Relaxed structures from a DFT study of interstitial H at the coincidence interface of RuAl(110) with Si-terminated 3C-SiC(111)

They can include metastable forms and reference structures, such as a clean host or a free molecule. Learned potentials proposed many of the starting structures, and made any amorphous part.

A slab (Al78C80HRu78Si80, net moment 20.5 μB), relaxed in r2SCAN with the first 66 atoms held:
317
Lattice="-8.9482 8.4365 0 -5.9655 -12.6547 0 0 0 33.66" pbc="T T F"
Si -3.815 -3.89 14.043
Si -0.074 -0.059 14.044
Si -10.504 2.497 14.022
Si -5.266 -9.76 14.102
Si -7.515 -7.658 14.121
Si -4.512 -6.818 14.068
Si -9.772 -5.571 14.098
Si -6.78 -4.674 14.054
Si -11.979 -3.455 14.092
Si -9.026 -2.583 14.074
Si -6.049 -1.75 14.074
Si -3.044 -0.958 14.117
Si -11.249 -0.465 14.066
Si -8.294 0.38 14.081
Si -5.274 1.254 14.079
Si -2.323 2.077 14.072
Si -7.533 3.328 14.097
Si -4.564 4.195 14.066
Si -9.776 5.386 14.07
Si -6.815 6.277 14.053
C -4.012 -8.504 14.644
C -8.513 -4.281 14.636
C -10.742 -2.168 14.622
C -6.299 4.602 14.642
C -7.003 -9.369 14.675
C -9.242 -7.257 14.709
C -3.278 -5.556 14.661
C -11.516 -5.171 14.701
C -5.529 -3.414 14.696
C -2.553 -2.675 14.686
C -7.768 -1.312 14.749
C -4.812 -0.457 14.726
C -10.011 0.809 14.672
C -7.011 1.589 14.706
C -4.04 2.533 14.726
C -9.258 3.713 14.658
C -8.579 6.693 14.696
C -6.235 -6.356 14.803
C -13.73 -3.068 14.751
C -1.851 0.372 14.762
Ru -6.372 -0.106 16.366
Ru -6.388 -4.475 16.504
Ru -9.369 -4.341 16.546
Ru -3.488 -0.151 16.487
Ru -0.463 -0.214 16.475
Ru -9.481 -8.559 16.567
Ru -6.478 -8.618 16.611
Ru -12.351 -4.352 16.628
Ru -3.326 -4.41 16.563
Ru -9.439 -0.077 16.608
Al -11.008 1.851 16.601
Al -7.975 -6.51 16.725
Al -10.937 -6.439 16.668
Al -4.968 -2.362 16.663
Al -13.923 -2.303 16.742
Al -2.024 -2.256 16.685
Al -10.909 -2.214 16.676
Al -7.884 -2.237 16.699
Ru -12.575 -0.149 16.739
Al -7.847 1.945 16.654
Al -4.851 2.02 16.721
Ru -6.439 4.141 16.685
Al -7.944 6.161 16.658
Al -7.885 -10.7 16.758
Al -4.991 -6.472 16.762
Ru -9.382 3.953 16.754
Si -5.339 -9.698 6.506
Si -7.563 -7.614 6.516
Si -4.584 -6.766 6.508
Si -9.772 -5.516 6.517
Si -6.808 -4.664 6.516
Si -3.834 -3.817 6.506
Si -9.021 -2.558 6.513
Si -6.063 -1.708 6.511
Si -3.092 -0.867 6.513
Si -11.297 -0.417 6.505
Si -0.132 -0.043 6.512
Si -8.303 0.399 6.507
Si -5.321 1.244 6.514
Si -2.345 2.087 6.516
Si -10.546 2.509 6.502
Si -7.563 3.347 6.508
Si -4.578 4.192 6.517
Si -9.808 5.454 6.509
Si -6.838 6.282 6.512
Si -12.038 -3.396 6.848
C -7.061 -9.309 7.135
C -4.078 -8.465 7.126
C -9.296 -7.202 7.14
C -6.314 -6.358 7.133
C -3.33 -5.513 7.117
C -11.532 -5.099 7.099
C -8.546 -4.248 7.138
C -5.564 -3.402 7.128
C -13.779 -2.98 7.09
C -2.586 -2.559 7.128
C -10.78 -2.133 7.093
C -7.798 -1.292 7.132
C -4.819 -0.448 7.133
C -1.842 0.394 7.137
C -10.039 0.814 7.122
C -7.056 1.657 7.125
C -4.073 2.503 7.138
C -9.296 3.764 7.121
C -6.313 4.609 7.131
C -8.556 6.716 7.134
Si -7.054 -9.308 9.035
Si -4.073 -8.467 9.031
Si -9.287 -7.206 9.04
Si -6.307 -6.364 9.035
Si -3.326 -5.519 9.017
Si -8.535 -4.254 9.042
Si -5.557 -3.409 9.027
Si -2.584 -2.567 9.027
Si -7.787 -1.298 9.031
Si -4.814 -0.454 9.033
Si -1.84 0.385 9.037
Si -10.036 0.813 9.023
Si -7.051 1.653 9.026
Si -4.067 2.498 9.039
Si -9.293 3.756 9.022
Si -6.313 4.6 9.03
Si -8.556 6.705 9.037
Si -11.528 -5.102 9.064
Si -13.775 -2.983 9.058
Si -10.773 -2.138 9.061
C -6.554 -11.006 9.648
C -11.027 -6.79 9.648
C -5.057 -5.105 9.64
C -13.269 -4.681 9.646
C -2.077 -4.261 9.637
C -12.514 -1.73 9.646
C -9.525 -0.883 9.638
C -11.771 1.224 9.636
C -8.784 2.065 9.641
C -5.802 2.912 9.648
C -8.044 5.014 9.648
C -8.781 -8.896 9.663
C -5.802 -8.059 9.659
C -8.041 -5.947 9.661
C -10.275 -3.838 9.659
C -7.288 -2.992 9.653
C -4.313 -2.146 9.653
C -1.337 -1.307 9.658
C -6.544 -0.036 9.657
C -3.565 0.803 9.663
Si -5.049 -5.112 11.534
Si -2.075 -4.268 11.533
Si -9.524 -0.886 11.546
Si -11.764 1.212 11.536
Si -8.777 2.057 11.541
Si -5.798 2.916 11.547
Si -6.544 -11.003 11.555
Si -8.778 -8.89 11.567
Si -5.79 -8.066 11.566
Si -11.028 -6.793 11.555
Si -8.032 -5.955 11.563
Si -13.264 -4.684 11.552
Si -10.27 -3.843 11.575
Si -7.284 -2.996 11.551
Si -4.31 -2.155 11.552
Si -12.502 -1.735 11.56
Si -1.335 -1.32 11.559
Si -6.543 -0.034 11.559
Si -3.561 0.801 11.564
Si -8.044 5.002 11.55
C -3.81 -3.849 12.146
C -11.251 -0.473 12.144
C -10.515 2.471 12.134
C -5.283 -9.77 12.176
C -7.514 -7.635 12.197
C -4.548 -6.798 12.164
C -9.774 -5.544 12.182
C -6.776 -4.696 12.16
C -12.014 -3.436 12.172
C -9.008 -2.576 12.165
C -6.039 -1.73 12.176
C -3.068 -0.897 12.2
C -0.092 -0.046 12.161
C -8.276 0.367 12.166
C -5.286 1.23 12.178
C -2.311 2.06 12.175
C -7.527 3.307 12.17
C -4.55 4.178 12.154
C -9.775 5.424 12.16
C -6.808 6.278 12.154
Ru -6.447 -10.722 18.744
Al -7.958 -8.584 18.705
Ru -12.399 -6.478 18.741
Ru -3.459 -6.505 18.74
Ru -9.441 -6.445 18.728
Al -13.895 -4.377 18.741
Al -7.914 -4.359 18.677
Al -4.936 -4.379 18.678
Ru -9.408 -2.261 18.697
Ru -6.423 -2.258 18.671
Ru -12.409 -2.236 18.727
Ru -3.475 -2.239 18.699
Al -10.872 -0.156 18.743
Al -4.962 -0.154 18.695
Al -1.944 -0.173 18.727
Al -7.914 -0.146 18.702
Ru -3.437 1.927 18.742
Ru -9.437 1.999 18.667
Ru -6.419 1.953 18.695
Al -4.901 4.069 18.748
Ru -9.423 6.147 18.677
Al -5.022 -8.594 18.824
Ru -6.464 -6.477 18.765
Al -10.94 -4.346 18.759
Al -10.988 4.078 18.791
Al -7.886 4.072 18.831
Ru -9.41 -8.59 20.84
Al -10.911 -6.474 20.849
Ru -9.415 -4.357 20.834
Ru -6.44 -4.361 20.812
Ru -3.486 -4.37 20.841
Al -13.9 -2.26 20.849
Al -10.905 -2.254 20.834
Al -7.923 -2.253 20.818
Al -4.959 -2.255 20.831
Al -1.97 -2.267 20.822
Ru -3.46 -0.161 20.833
Ru -0.471 -0.166 20.832
Ru -9.41 -0.14 20.823
Ru -6.44 -0.149 20.812
Al -10.907 1.961 20.83
Al -7.936 1.964 20.814
Al -4.944 1.952 20.841
Ru -9.432 4.066 20.848
Al -7.931 6.165 20.834
Al -7.929 -10.716 20.86
Ru -6.474 -8.595 20.867
Al -7.95 -6.469 20.853
Al -4.955 -6.486 20.855
Ru -12.411 -4.372 20.851
Ru -12.401 -0.147 20.853
Ru -6.416 4.06 20.858
Al -4.954 -8.587 22.946
Al -13.904 -4.373 22.949
Al -10.905 -4.366 22.944
Al -7.927 -4.367 22.942
Al -4.965 -4.37 22.946
Ru -3.461 -2.263 22.95
Al -10.905 -0.15 22.937
Al -4.955 -0.152 22.936
Al -1.966 -0.155 22.94
Al -7.928 -0.147 22.936
Ru -9.421 1.96 22.948
Ru -6.441 1.96 22.949
Al -10.92 4.066 22.941
Al -7.931 4.068 22.943
Ru -6.438 -10.701 22.967
Al -7.942 -8.59 22.971
Ru -12.407 -6.477 22.959
Ru -9.425 -6.475 22.965
Ru -6.446 -6.479 22.961
Ru -3.456 -6.478 22.956
Ru -12.404 -2.261 22.956
Ru -9.413 -2.257 22.955
Ru -6.448 -2.257 22.956
Ru -3.46 1.955 22.96
Al -4.938 4.069 22.955
Ru -9.428 6.172 22.952
Ru -12.405 -4.37 25.035
Ru -9.419 -4.37 25.047
Ru -6.442 -4.37 25.048
Ru -3.457 -4.37 25.033
Ru -12.406 -0.15 25.033
Ru -3.459 -0.151 25.033
Ru -0.478 -0.152 25.044
Ru -9.423 -0.15 25.036
Ru -6.442 -0.149 25.039
Ru -9.426 4.067 25.041
Ru -6.443 4.068 25.042
Al -7.933 -10.697 25.066
Ru -9.427 -8.589 25.055
Ru -6.438 -8.59 25.051
Al -10.915 -6.478 25.066
Al -7.932 -6.482 25.067
Al -4.95 -6.479 25.058
Al -13.894 -2.263 25.069
Al -10.905 -2.263 25.054
Al -7.931 -2.259 25.09
Al -4.957 -2.262 25.052
Al -1.971 -2.26 25.061
Al -10.914 1.959 25.054
Al -7.932 1.959 25.054
Al -4.952 1.957 25.061
Al -7.935 6.177 25.06
Al -7.928 -8.589 27.136
Al -4.936 -8.605 27.131
Ru -3.456 -6.482 27.148
Al -13.89 -4.359 27.127
Al -10.919 -4.389 27.12
Al -7.929 -4.399 27.116
Al -4.943 -4.381 27.119
Ru -12.374 -2.262 27.144
Ru -3.488 -2.254 27.143
Al -1.975 -0.158 27.126
Al -10.914 -0.143 27.114
Al -7.938 -0.145 27.112
Al -4.948 -0.135 27.117
Ru -9.429 1.966 27.145
Al -10.924 4.083 27.126
Al -7.938 4.068 27.125
Al -4.958 4.06 27.135
Ru -6.442 -10.7 27.157
Ru -12.412 -6.485 27.153
Ru -9.427 -6.49 27.161
Ru -6.429 -6.49 27.158
Ru -9.441 -2.265 27.209
Ru -6.421 -2.259 27.208
Ru -6.45 1.956 27.151
Ru -3.456 1.96 27.156
Ru -9.423 6.182 27.151
H -7.93 -2.639 28.108
